Relaxed structures from a DFT study of interstitial H near the interface of HfO2/SiO2 on Si(001)

They can include metastable forms and reference structures, such as a clean host or a free molecule. Learned potentials proposed many of the starting structures, and made any amorphous part.

A periodic cell (H5Hf33O130Si122, net moment 1 μB), relaxed in r2SCAN:
290
Lattice="10.8885 0 0 0 10.8885 0 1.0762 -0.3654 37.9438" pbc="T T T"
O 2.838 2.743 0.124
O 8.298 8.129 0.174
Si 9.447 9.28 0.242
Si 4.02 3.865 0.271
Si 1.576 1.746 0.399
Si 1.987 7.055 0.356
Si 4.08 9.399 0.395
Si 7.496 1.81 0.547
Si 7.184 6.984 0.473
Si 9.162 3.593 0.581
Si 0.222 8.152 1.519
Si 2.803 0.062 1.594
Si 5.656 2.787 1.633
Si 8.466 0.031 1.692
Si 3.011 5.473 1.702
Si 5.612 8.207 1.717
Si 0.081 2.78 1.829
Si 8.287 5.397 1.776
Si 4.248 1.388 2.955
Si 1.538 4.17 3.05
Si 9.762 6.806 2.977
Si 1.503 9.538 2.976
Si 7.011 9.586 3.022
Si 6.903 4.115 3.137
Si 4.321 6.818 3.107
Si 9.76 1.312 3.17
Si 8.378 8.178 4.346
Si 5.603 0.036 4.363
Si 2.901 2.747 4.354
Si 8.322 2.718 4.42
Si 0.189 5.5 4.42
Si 2.887 8.199 4.366
Si 0.225 -0.042 4.465
Si 5.619 5.478 4.512
Si 4.258 9.552 5.745
Si 1.577 1.373 5.76
Si 6.949 1.377 5.762
Si 4.221 4.093 5.779
Si 9.705 4.103 5.755
Si 7.031 6.848 5.782
Si 1.54 6.857 5.762
Si 9.697 9.519 5.774
Si 2.92 0.026 7.14
Si 8.314 0.007 7.103
Si 5.603 2.743 7.119
Si 11.067 2.723 7.1
Si 2.877 5.477 7.116
Si 8.363 5.463 7.143
Si 5.634 8.198 7.119
Si 11.065 8.184 7.131
Si 4.277 1.392 8.505
Si 9.678 1.368 8.456
Si 1.527 4.102 8.457
Si 6.964 4.096 8.48
Si 4.267 6.816 8.471
Si 9.71 6.843 8.499
Si 1.542 9.537 8.485
Si 6.973 9.562 8.506
Si 11.021 -0.011 9.809
Si 8.302 2.711 9.832
Si 2.919 2.786 9.826
Si 11.059 5.452 9.809
Si 2.924 8.18 9.84
Si 5.618 0.032 9.879
Si 5.614 5.457 9.851
Si 8.336 8.201 9.864
Si 1.519 1.385 11.064
Si 9.633 4.138 11.127
Si 1.576 6.767 11.156
Si 6.949 6.845 11.205
Si 4.27 9.546 11.235
Si 6.977 1.36 11.276
Si 4.286 4.105 11.264
Si 9.693 9.543 11.258
Si 11.039 2.754 12.343
Si 2.829 0.06 12.47
Si 8.287 5.476 12.548
Si 11.094 8.093 12.489
Si 2.95 5.514 12.612
Si 5.662 8.213 12.636
Si 8.302 -0.021 12.679
Si 5.622 2.723 12.661
Si 1.499 4.046 13.715
Si 9.656 1.54 13.769
Si 1.586 9.444 13.793
Si 4.212 1.295 13.925
Si 9.7 6.811 13.89
Si 6.923 4.182 14.014
Si 4.246 6.94 14.052
Si 7.002 9.505 14.172
O 11.28 9.979 14.81
Si 2.552 2.477 15.068
Si 10.901 5.201 15.055
Si 8.631 3.071 15.15
Si 5.081 10.417 15.245
Si 5.836 5.815 15.339
Si 3.292 8.77 15.253
Si 10.944 0.56 15.452
Si 8.264 7.856 15.464
O 1.489 1.344 15.599
O 9.793 4.125 15.677
O 7.062 6.798 15.811
H 0.808 5.835 16.131
O 3.029 3.277 16.403
O 8.124 2.238 16.467
H 5.341 -0.022 16.643
O 5.102 5.411 16.74
O 2.564 8.656 16.754
O 9.013 8.101 16.927
H 0.618 10.38 17.138
Si 1.462 9.325 17.754
O 6.472 3.552 17.927
Si 7.856 2.716 17.99
Si 2.592 3.31 17.959
O 10.067 5.896 17.985
O 1.069 3.908 18.089
Si 5.298 4.638 18.139
Si 9.851 7.49 18.194
O 11.31 8.197 18.285
O 2.699 1.808 18.543
O 9.23 3.454 18.485
O 3.82 4.153 18.636
Si 10.511 4.469 18.64
O 7.472 1.483 18.938
O 2.222 10.098 18.967
O 5.912 5.573 19.313
Si 2.191 0.71 19.609
O 9.046 7.742 19.612
O 0.656 1.17 19.915
O 6.698 10.079 19.982
Si 7.564 0.556 20.246
O 10.733 4.732 20.211
O 9.164 0.273 20.419
Si 6.394 5.195 20.816
O 3.07 0.677 20.949
Si 10.434 1.019 21.056
O 7.845 4.543 21.078
Si 9.235 7.996 21.209
Hf 6.029 8.818 21.317
O 5.304 4.159 21.465
O 6.4 6.673 21.51
O 7.114 1.222 21.641
O 10.405 8.959 21.572
O 3.291 5.78 21.674
Hf 9.736 4.466 21.826
O 10.08 2.42 21.876
O 4.174 8.26 21.895
O 7.894 8.577 22.038
O 9.352 6.587 22.066
O 2.862 3.178 22.223
Si 3.914 4.389 22.224
O 1.578 7.709 22.157
O 11.049 0.28 22.362
Si 3.044 7.207 22.378
O 5.439 10.293 22.586
Hf 3.186 1.07 22.869
O 11.307 4.828 23.147
Hf 0.717 9.244 23.128
Hf 7.613 6.654 23.322
O 2.605 9.974 23.304
Hf 6.61 0.878 23.537
O 4.948 2.001 23.608
O 1.592 1.834 23.755
O 6.493 5.035 23.826
O 3.864 4.637 23.876
O 8.881 4.884 23.946
Hf 10.451 1.555 23.964
O 8.429 2.017 23.992
O 5.912 7.642 24.037
O 3.375 7.233 24.053
Hf 4.47 9.212 24.123
Hf 1.863 3.853 24.185
Hf 10.449 6.048 24.735
O 11.481 7.845 24.663
O 10.645 10.62 24.744
O 8.752 7.469 24.784
O 6.238 10.178 24.899
Hf 7.527 3.633 25.016
Hf 5.069 5.957 24.992
O 3.737 0.379 25.054
O 11.01 3.101 25.268
O 1.401 5.504 25.471
O 6.618 1.695 25.56
Hf 4.578 2.234 25.75
O 2.742 3.025 25.904
O 5.617 4.042 25.937
Hf 2.179 7.341 26.01
O 3.738 8.802 26.027
O 6.72 6.298 26.331
O 3.782 6.05 26.511
O 8.618 9.783 26.526
O 9.805 6.01 26.608
Hf 6.837 -0.225 26.764
O 1.469 0.793 26.847
Hf 8.317 7.605 26.782
Hf 10.536 10.436 26.793
O 8.018 3.78 26.91
O 1.3 9.139 26.867
Hf 3.037 10.496 26.902
O 9.936 1.469 27.035
Hf 0.951 2.731 27.158
O 4.715 0.898 27.356
O 6.505 8.836 27.559
Hf 6.527 4.932 27.894
O 9.994 7.963 28.016
O 1.964 6.923 28.07
O 7.284 1.147 28.203
O 10.406 3.931 28.206
O 2.254 3.807 28.317
Hf 8.891 2.513 28.38
O 4.92 3.671 28.437
Hf 3.392 5.487 28.489
O 8.04 6.192 28.549
Hf 9.97 5.871 28.749
O 5.238 6.398 28.851
O 2.788 9.742 28.861
O 10.633 10.349 28.875
Hf 0.851 8.529 28.976
Hf 5.612 1.891 29.211
O 0.933 1.882 29.343
O 7.309 3.486 29.405
Hf 5.77 8.344 29.385
O 5.421 10.506 29.669
O 3.736 1.525 29.892
O 11.083 6.954 30.11
Hf 2.363 2.986 30.198
O 9.291 1.902 30.275
O 2.917 5.128 30.376
O 7.385 8.217 30.363
Hf 3.614 10.382 30.52
Hf 10.908 0.507 30.584
O 9.542 4.688 30.733
O 4.406 8.487 30.884
O 0.935 9.379 30.883
O 5.855 2.522 31.238
Hf 7.936 3.263 31.394
O 1.95 0.877 31.599
O 1.057 3.708 31.646
Si 7.713 8.417 31.932
Si 10.579 4.524 31.952
O 3.502 3.395 32.067
O 7.071 4.945 32.065
Hf 11.167 7.886 32.133
O 9.175 7.855 32.192
O 9.884 0.104 32.271
O 2.396 7.23 32.252
O 7.464 9.965 32.302
Si 4.832 2.615 32.51
Hf 2.517 5.202 32.452
O 7.811 1.72 32.619
O 11.237 5.833 32.618
O 6.501 7.605 32.749
O 3.212 9.854 32.695
Si 8.409 0.259 32.913
O 4.261 1.132 32.881
O 4.721 5.959 32.933
Si 2.747 0.492 32.989
Hf 4.055 7.969 32.953
O 9.754 3.611 33.052
Si 6.371 5.952 33.082
O 5.436 3.334 33.843
O 11.189 8.738 33.922
O 1.917 0.792 34.304
O 2.433 5.212 34.413
O 8.255 0.079 34.536
O 7.176 5.846 34.496
Si 9.971 3.454 34.715
O 3.409 7.63 34.809
O 11.496 2.898 35.053
O 8.774 2.526 35.241
O 9.246 7.479 35.228
O 3.475 2.552 35.317
O 9.628 4.928 35.268
Si 1.943 1.971 35.429
Si 5.101 2.811 35.367
Si 2.432 6.467 35.431
Si 10.743 8.153 35.35
Si 7.799 1.256 35.544
O 6.185 1.581 35.509
Si 8.474 6.073 35.46
O 11.813 6.996 35.717
O 5.425 3.816 36.611
O 10.79 9.236 36.591
O 1.843 1.282 36.892
O 2.852 5.894 36.894
O 8.142 0.795 37.044
O 7.848 6.004 36.957
H 5.804 9.607 37.128
H 10.722 3.65 37.195
O 4.074 7.898 37.864

A periodic cell (H5Hf33O130Si122, net moment 1 μB), relaxed in r2SCAN:
290
Lattice="10.8885 0 0 0 10.8885 0 1.0762 -0.3654 37.9438" pbc="T T T"
O 2.865 2.718 0.128
O 8.329 8.1 0.185
Si 4.043 3.845 0.286
Si 9.471 9.258 0.265
Si 1.601 1.725 0.415
Si 2.013 7.039 0.376
Si 4.113 9.376 0.421
Si 7.21 6.962 0.496
Si 7.519 1.789 0.569
Si 9.191 3.569 0.606
Si 0.252 8.138 1.545
Si 2.834 0.042 1.614
Si 8.492 0.009 1.715
Si 5.683 2.77 1.655
Si 3.037 5.452 1.721
Si 5.644 8.185 1.746
Si 8.317 5.375 1.798
Si 0.112 2.755 1.854
Si 4.28 1.367 2.98
Si 9.794 6.784 3.002
Si 1.539 9.521 3.003
Si 1.571 4.146 3.076
Si 4.353 6.792 3.132
Si 7.045 9.562 3.052
Si 9.794 1.283 3.196
Si 6.936 4.093 3.163
Si 5.638 0.016 4.389
Si 2.938 2.726 4.384
Si 8.359 2.695 4.444
Si 0.224 5.479 4.446
Si 2.923 8.178 4.39
Si 8.415 8.155 4.376
Si 5.655 5.456 4.541
Si 0.266 10.826 4.499
Si 1.616 1.358 5.799
Si 6.992 1.351 5.789
Si 4.261 4.069 5.811
Si 9.743 4.079 5.782
Si 1.58 6.833 5.789
Si 7.069 6.825 5.815
Si 4.295 9.53 5.772
Si 9.746 9.486 5.805
Si 8.371 -0.015 7.121
Si 0.223 2.715 7.14
Si 5.647 2.717 7.146
Si 2.92 5.459 7.143
Si 5.671 8.179 7.147
Si 2.962 0.002 7.17
Si 8.404 5.435 7.171
Si 0.218 8.146 7.171
Si 9.724 1.349 8.486
Si 4.324 1.368 8.533
Si 1.572 4.101 8.502
Si 7.008 4.07 8.508
Si 4.305 6.796 8.504
Si 9.758 6.793 8.546
Si 1.584 9.509 8.514
Si 7.036 9.537 8.515
Si 11.068 -0.034 9.829
Si 2.967 2.773 9.842
Si 5.699 0.013 9.877
Si 8.354 2.695 9.857
Si 5.657 5.432 9.869
Si 11.11 5.428 9.892
Si 2.965 8.161 9.87
Si 8.379 8.163 9.877
Si 1.573 1.364 11.074
Si 9.687 4.075 11.199
Si 1.608 6.79 11.235
Si 7.006 6.8 11.224
Si 4.369 9.516 11.211
Si 7.027 1.355 11.297
Si 4.33 4.089 11.286
Si 9.718 9.524 11.263
Si 2.986 0.08 12.391
Si 11.078 2.65 12.406
Si 8.346 5.444 12.561
Si 2.984 5.483 12.63
Si 11.112 8.148 12.562
Si 5.694 8.165 12.617
Si 8.333 -0.061 12.674
Si 5.683 2.728 12.674
Si 1.535 3.997 13.729
Si 1.703 9.56 13.718
Si 4.279 1.303 13.939
Si 9.756 1.349 13.886
Si 9.745 6.785 13.919
Si 7.027 4.13 14.041
Si 4.289 6.911 14.049
Si 7.015 9.465 14.138
Si 0.568 0.206 14.995
Si 2.612 2.463 15.085
Si 10.946 5.159 15.063
Si 8.731 2.978 15.188
Si 3.328 8.768 15.182
Si 5.114 10.391 15.219
Si 5.895 5.787 15.323
Si 8.265 7.841 15.416
O 1.577 1.294 15.67
O 9.858 4.071 15.711
O 7.111 6.772 15.851
H 0.85 5.803 16.139
O 3.035 3.288 16.425
O 8.176 2.183 16.515
H 5.391 -0.078 16.625
H 10.236 9.707 16.588
O 11.107 10.17 16.552
O 5.121 5.42 16.716
O 2.5 8.653 16.668
O 9.039 8.218 16.89
Si 1.363 9.307 17.581
O 6.439 3.534 17.897
Si 7.834 2.72 18.002
Si 2.571 3.41 17.965
O 10.004 5.935 17.961
O 1.041 3.995 18.074
Si 5.301 4.662 18.117
Si 9.788 7.515 18.188
O 11.243 8.255 18.257
O 9.189 3.495 18.502
O 2.667 1.95 18.633
O 3.8 4.26 18.626
Si 10.47 4.51 18.63
O 1.971 10.321 18.649
O 7.444 1.5 18.965
O 5.949 5.577 19.29
Si 2.054 0.796 19.552
O 8.993 7.774 19.6
O 11.421 1.257 19.889
O 6.635 10.083 19.986
O 10.694 4.782 20.198
Si 7.504 0.556 20.26
O 9.099 0.256 20.449
Si 6.378 5.198 20.807
O 2.902 0.567 20.896
Si 10.359 1.036 21.066
O 7.819 4.54 21.089
Si 9.189 8.011 21.208
Hf 5.981 8.813 21.326
O 5.272 4.168 21.436
O 6.376 6.676 21.503
O 7.05 1.226 21.649
O 10.377 8.958 21.552
O 3.237 5.763 21.665
Hf 9.712 4.48 21.823
O 10.019 2.432 21.891
O 4.127 8.239 21.863
O 7.856 8.593 22.04
O 9.308 6.597 22.053
O 2.847 3.144 22.172
Si 3.879 4.373 22.195
O 1.536 7.699 22.154
O 11.006 0.285 22.348
Si 3.002 7.192 22.37
O 5.367 10.294 22.584
Hf 3.142 1.039 22.812
O 11.285 4.823 23.141
Hf 0.676 9.238 23.124
Hf 7.579 6.649 23.324
O 2.564 9.957 23.296
Hf 6.566 0.862 23.544
O 4.895 1.975 23.594
O 1.574 1.819 23.733
O 6.464 5.025 23.815
O 3.83 4.614 23.851
O 8.854 4.879 23.939
Hf 10.421 1.547 23.971
O 8.397 1.993 24.002
O 3.341 7.221 24.043
O 5.873 7.634 24.024
Hf 4.425 9.206 24.135
Hf 1.836 3.836 24.176
Hf 10.421 6.038 24.738
O 11.451 7.835 24.66
O 10.625 10.609 24.74
O 8.723 7.461 24.782
O 6.209 10.159 24.896
Hf 7.494 3.62 25.01
Hf 5.034 5.938 24.981
O 3.704 0.348 25.051
O 10.99 3.086 25.261
O 6.575 1.684 25.549
O 1.374 5.489 25.465
Hf 4.537 2.212 25.733
O 2.708 3.017 25.897
O 5.58 4.024 25.921
Hf 2.148 7.325 26.013
O 3.708 8.782 26.034
O 6.691 6.283 26.319
O 3.753 6.033 26.504
O 8.592 9.777 26.523
O 9.781 6.003 26.609
Hf 6.807 -0.238 26.765
O 1.446 0.783 26.848
Hf 8.29 7.595 26.784
Hf 10.511 10.426 26.797
O 7.988 3.767 26.9
O 1.272 9.127 26.869
Hf 3.008 10.481 26.91
O 9.915 1.461 27.032
Hf 0.93 2.722 27.165
O 4.686 0.888 27.349
O 6.487 8.821 27.559
Hf 6.503 4.923 27.89
O 9.965 7.954 28.018
O 1.939 6.911 28.069
O 7.259 1.141 28.192
O 10.381 3.923 28.201
O 2.236 3.797 28.318
Hf 8.868 2.503 28.381
O 4.901 3.667 28.439
Hf 3.371 5.478 28.494
O 8.014 6.184 28.545
Hf 9.946 5.863 28.757
O 5.218 6.392 28.845
O 2.763 9.731 28.868
O 10.612 10.341 28.876
Hf 0.826 8.519 28.982
Hf 5.593 1.886 29.212
O 0.917 1.876 29.344
O 7.294 3.482 29.403
Hf 5.758 8.333 29.393
O 5.404 10.494 29.66
O 3.72 1.515 29.892
O 11.063 6.943 30.111
Hf 2.349 2.977 30.204
O 9.272 1.889 30.27
O 2.902 5.116 30.378
O 7.372 8.207 30.372
Hf 3.6 10.371 30.525
Hf 10.893 0.498 30.589
O 9.532 4.675 30.739
O 4.396 8.478 30.887
O 0.912 9.368 30.887
O 5.843 2.512 31.237
Hf 7.922 3.254 31.4
O 1.936 0.867 31.602
O 1.048 3.696 31.653
Si 7.705 8.409 31.942
Si 10.57 4.512 31.961
O 3.496 3.387 32.07
O 7.065 4.935 32.077
Hf 11.159 7.876 32.15
O 9.167 7.848 32.198
O 9.873 0.1 32.275
O 2.39 7.218 32.257
O 7.457 9.957 32.31
Si 4.825 2.604 32.516
Hf 2.51 5.191 32.466
O 7.8 1.711 32.621
O 11.23 5.823 32.622
O 3.197 9.842 32.694
O 6.495 7.596 32.76
Si 8.4 0.252 32.923
O 4.252 1.117 32.872
O 4.717 5.95 32.944
Si 2.736 0.481 32.993
Hf 4.048 7.958 32.966
O 9.75 3.599 33.062
Si 6.368 5.942 33.099
O 5.435 3.314 33.849
O 11.184 8.724 33.935
O 1.916 0.781 34.313
O 2.433 5.204 34.423
O 8.255 0.071 34.544
O 7.178 5.838 34.51
Si 9.974 3.441 34.728
O 3.405 7.62 34.816
O 11.5 2.885 35.063
O 8.776 2.514 35.249
O 9.247 7.468 35.239
O 3.479 2.539 35.322
O 9.631 4.917 35.277
Si 1.948 1.957 35.446
Si 5.107 2.796 35.381
Si 2.433 6.455 35.448
Si 10.744 8.14 35.369
O 6.191 1.566 35.519
Si 8.477 6.061 35.478
Si 7.805 1.243 35.564
O 11.812 6.979 35.724
O 5.437 3.802 36.621
O 10.803 9.22 36.608
O 1.859 1.267 36.907
O 2.863 5.888 36.908
O 7.86 5.989 36.977
O 8.157 0.783 37.059
H 10.745 3.623 37.215
H 5.839 9.583 37.154
O 4.11 7.874 37.88

A periodic cell (H5Hf33O130Si122, net moment 1 μB), relaxed in r2SCAN:
290
Lattice="10.8885 0 0 0 10.8885 0 1.0762 -0.3654 37.9438" pbc="T T T"
O 2.843 2.736 0.133
O 8.303 8.119 0.184
Si 9.451 9.271 0.249
Si 4.025 3.858 0.276
Si 1.582 1.738 0.407
Si 1.991 7.048 0.364
Si 4.087 9.391 0.4
Si 7.189 6.974 0.481
Si 7.501 1.8 0.556
Si 9.17 3.583 0.591
Si 0.229 8.148 1.53
Si 2.813 0.055 1.6
Si 5.663 2.782 1.641
Si 8.473 0.022 1.702
Si 3.018 5.466 1.709
Si 5.617 8.199 1.723
Si 0.088 2.77 1.84
Si 8.295 5.388 1.783
Si 4.256 1.382 2.963
Si 9.769 6.798 2.986
Si 1.514 9.535 2.985
Si 7.016 9.577 3.029
Si 6.913 4.108 3.146
Si 1.546 4.164 3.058
Si 4.329 6.811 3.115
Si 9.77 1.301 3.181
Si 5.612 0.029 4.37
Si 2.911 2.742 4.363
Si 8.334 2.711 4.428
Si 0.198 5.494 4.429
Si 2.896 8.194 4.373
Si 8.382 8.17 4.353
Si 5.63 5.473 4.52
Si 0.24 10.841 4.48
Si 1.588 1.378 5.778
Si 6.962 1.368 5.767
Si 4.233 4.088 5.787
Si 9.717 4.096 5.766
Si 7.041 6.84 5.796
Si 1.549 6.853 5.771
Si 4.265 9.548 5.753
Si 9.708 9.506 5.776
Si 8.341 0.005 7.103
Si 5.617 2.736 7.122
Si 11.084 2.732 7.126
Si 2.89 5.477 7.122
Si 5.643 8.196 7.127
Si 11.061 8.165 7.142
Si 2.929 0.022 7.151
Si 8.374 5.45 7.157
Si 4.296 1.388 8.51
Si 9.693 1.368 8.472
Si 1.544 4.123 8.484
Si 6.981 4.078 8.492
Si 4.274 6.813 8.481
Si 9.722 6.814 8.528
Si 1.526 9.539 8.479
Si 7.006 9.555 8.494
Si 11.024 -0.013 9.831
Si 2.938 2.79 9.827
Si 2.9 8.179 9.822
Si 5.675 0.038 9.858
Si 8.325 2.705 9.86
Si 5.628 5.445 9.851
Si 11.076 5.45 9.877
Si 8.346 8.188 9.869
Si 1.532 1.399 11.064
Si 4.282 9.563 11.143
Si 9.659 4.102 11.195
Si 1.564 6.824 11.216
Si 6.967 6.828 11.213
Si 7.005 1.352 11.305
Si 4.303 4.105 11.27
Si 9.676 9.537 11.275
Si 2.928 0.1 12.392
Si 11.055 2.688 12.431
Si 5.528 8.141 12.515
Si 2.95 5.514 12.598
Si 8.319 5.482 12.58
Si 11.09 8.178 12.577
Si 8.319 -0.037 12.72
Si 5.661 2.734 12.669
Si 1.528 4.048 13.72
Si 1.645 9.614 13.745
Si 4.264 1.293 13.924
Si 9.792 1.353 13.912
Si 9.712 6.834 13.938
Si 7.007 4.133 14.035
Si 4.229 6.911 14.049
Si 7.321 9.914 14.711
Si 2.62 2.51 15.073
Si 10.938 5.207 15.073
Si 0.542 0.191 15.175
Si 8.735 2.992 15.193
Si 3.252 8.758 15.209
Si 5.857 5.791 15.308
Si 5.042 10.382 15.27
Si 8.27 7.878 15.516
O 1.556 1.394 15.629
H 7.926 -0.014 15.692
O 9.847 4.111 15.684
O 7.035 6.836 15.726
H 0.839 5.84 16.154
O 3.078 3.322 16.406
O 8.192 2.239 16.534
O 11.186 10.242 16.573
H 5.105 -0.018 16.683
O 5.144 5.425 16.728
O 2.471 8.643 16.68
O 8.935 8.036 17.012
Si 1.282 9.364 17.544
O 6.508 3.581 17.938
Si 7.885 2.735 18.04
Si 2.624 3.377 17.959
O 10.086 5.895 18.034
O 1.099 3.962 18.092
Si 5.336 4.674 18.137
Si 9.824 7.478 18.246
O 11.245 8.251 18.266
O 9.261 3.46 18.544
O 2.723 1.897 18.576
O 3.85 4.221 18.635
Si 10.544 4.476 18.683
O 1.979 10.271 18.689
O 7.466 1.504 18.976
O 5.947 5.61 19.312
Si 2.095 0.766 19.528
O 9.031 7.715 19.669
O 0.597 1.298 19.897
O 6.698 10.069 19.992
Si 7.56 0.547 20.262
O 10.771 4.727 20.254
O 9.159 0.266 20.44
Si 6.4 5.201 20.817
O 2.956 0.579 20.878
Si 10.418 1.042 21.06
O 7.848 4.545 21.078
Si 9.214 7.989 21.258
Hf 6.017 8.804 21.323
O 5.3 4.163 21.444
O 6.4 6.667 21.532
O 10.375 8.964 21.611
O 7.104 1.209 21.656
O 3.265 5.761 21.672
Hf 9.73 4.466 21.844
O 10.045 2.42 21.91
O 4.165 8.233 21.891
O 9.344 6.583 22.116
O 7.871 8.572 22.077
O 2.866 3.144 22.17
Si 3.902 4.368 22.198
O 1.564 7.704 22.157
O 11.077 0.29 22.339
Si 3.027 7.189 22.377
O 5.41 10.279 22.584
Hf 3.161 1.039 22.791
Hf 0.712 9.241 23.136
O 11.302 4.815 23.16
O 2.604 9.96 23.295
Hf 7.591 6.639 23.354
Hf 6.594 0.852 23.542
O 4.916 1.958 23.587
O 1.607 1.82 23.745
O 6.479 5.008 23.831
O 3.852 4.6 23.857
Hf 10.45 1.544 23.962
O 8.422 1.985 24.016
O 8.869 4.865 23.967
O 3.357 7.209 24.053
O 5.89 7.618 24.058
Hf 4.452 9.197 24.135
Hf 1.858 3.833 24.184
Hf 10.439 6.038 24.742
O 11.475 7.832 24.668
O 10.646 10.606 24.737
O 8.741 7.458 24.803
O 6.232 10.151 24.899
Hf 7.513 3.608 25.024
Hf 5.047 5.924 24.994
O 3.727 0.34 25.067
O 11.009 3.073 25.266
O 1.388 5.483 25.477
O 6.591 1.674 25.553
Hf 4.55 2.201 25.725
O 2.727 3.015 25.91
O 5.596 4.013 25.942
Hf 2.166 7.32 26.018
O 3.724 8.776 26.037
O 6.708 6.274 26.332
O 3.767 6.025 26.516
O 8.611 9.772 26.53
O 9.799 5.997 26.618
Hf 6.829 -0.241 26.764
Hf 8.305 7.589 26.795
Hf 10.53 10.424 26.794
O 1.462 0.778 26.854
O 8.003 3.76 26.917
O 1.288 9.123 26.875
Hf 3.028 10.478 26.91
O 9.929 1.455 27.04
Hf 0.944 2.717 27.164
O 4.697 0.897 27.36
O 6.499 8.821 27.564
Hf 6.515 4.918 27.901
O 9.979 7.946 28.028
O 1.952 6.907 28.077
O 7.27 1.135 28.2
O 10.395 3.914 28.21
O 2.244 3.793 28.326
Hf 8.882 2.496 28.385
O 4.907 3.675 28.465
Hf 3.385 5.472 28.5
O 8.029 6.173 28.557
Hf 9.961 5.855 28.757
O 5.228 6.393 28.855
O 2.777 9.723 28.872
O 10.624 10.336 28.877
Hf 0.84 8.514 28.982
Hf 5.599 1.882 29.209
O 0.926 1.868 29.352
O 7.301 3.47 29.41
Hf 5.763 8.334 29.393
O 5.41 10.491 29.668
O 3.728 1.511 29.901
O 11.074 6.938 30.119
Hf 2.355 2.972 30.206
O 9.28 1.883 30.28
O 2.904 5.116 30.386
O 7.379 8.206 30.37
Hf 3.606 10.368 30.527
Hf 10.899 0.491 30.589
O 9.536 4.669 30.742
O 4.403 8.476 30.895
O 0.922 9.364 30.889
O 5.849 2.504 31.243
Hf 7.927 3.246 31.399
O 1.942 0.86 31.608
O 1.052 3.691 31.658
Si 7.708 8.404 31.939
Si 10.574 4.507 31.961
O 3.499 3.382 32.074
O 7.066 4.929 32.073
Hf 11.161 7.87 32.14
O 9.169 7.841 32.201
O 9.879 0.091 32.279
O 2.391 7.215 32.261
O 7.459 9.952 32.313
Si 4.828 2.6 32.515
Hf 2.511 5.187 32.462
O 7.806 1.707 32.63
O 11.232 5.817 32.627
O 3.205 9.839 32.704
O 6.497 7.59 32.757
Si 8.405 0.246 32.922
O 4.255 1.117 32.888
O 4.718 5.945 32.944
Si 2.741 0.477 32.997
Hf 4.051 7.955 32.961
O 9.751 3.596 33.063
Si 6.368 5.938 33.09
O 5.434 3.318 33.848
O 11.187 8.724 33.929
O 1.914 0.779 34.314
O 2.429 5.2 34.424
O 8.254 0.066 34.546
O 7.176 5.833 34.504
Si 9.97 3.441 34.725
O 3.407 7.618 34.818
O 11.495 2.886 35.064
O 9.245 7.467 35.237
O 3.475 2.54 35.326
O 8.774 2.514 35.253
O 9.627 4.916 35.279
Si 1.943 1.959 35.438
Si 5.102 2.798 35.374
Si 2.43 6.455 35.44
Si 10.742 8.141 35.358
O 6.186 1.569 35.52
Si 8.473 6.061 35.468
Si 7.799 1.243 35.555
O 11.811 6.984 35.728
O 5.427 3.807 36.616
O 10.791 9.226 36.598
O 1.846 1.272 36.903
O 2.853 5.885 36.905
O 7.849 5.994 36.967
O 8.144 0.783 37.055
H 5.809 9.597 37.132
H 10.732 3.64 37.206
O 4.079 7.891 37.871
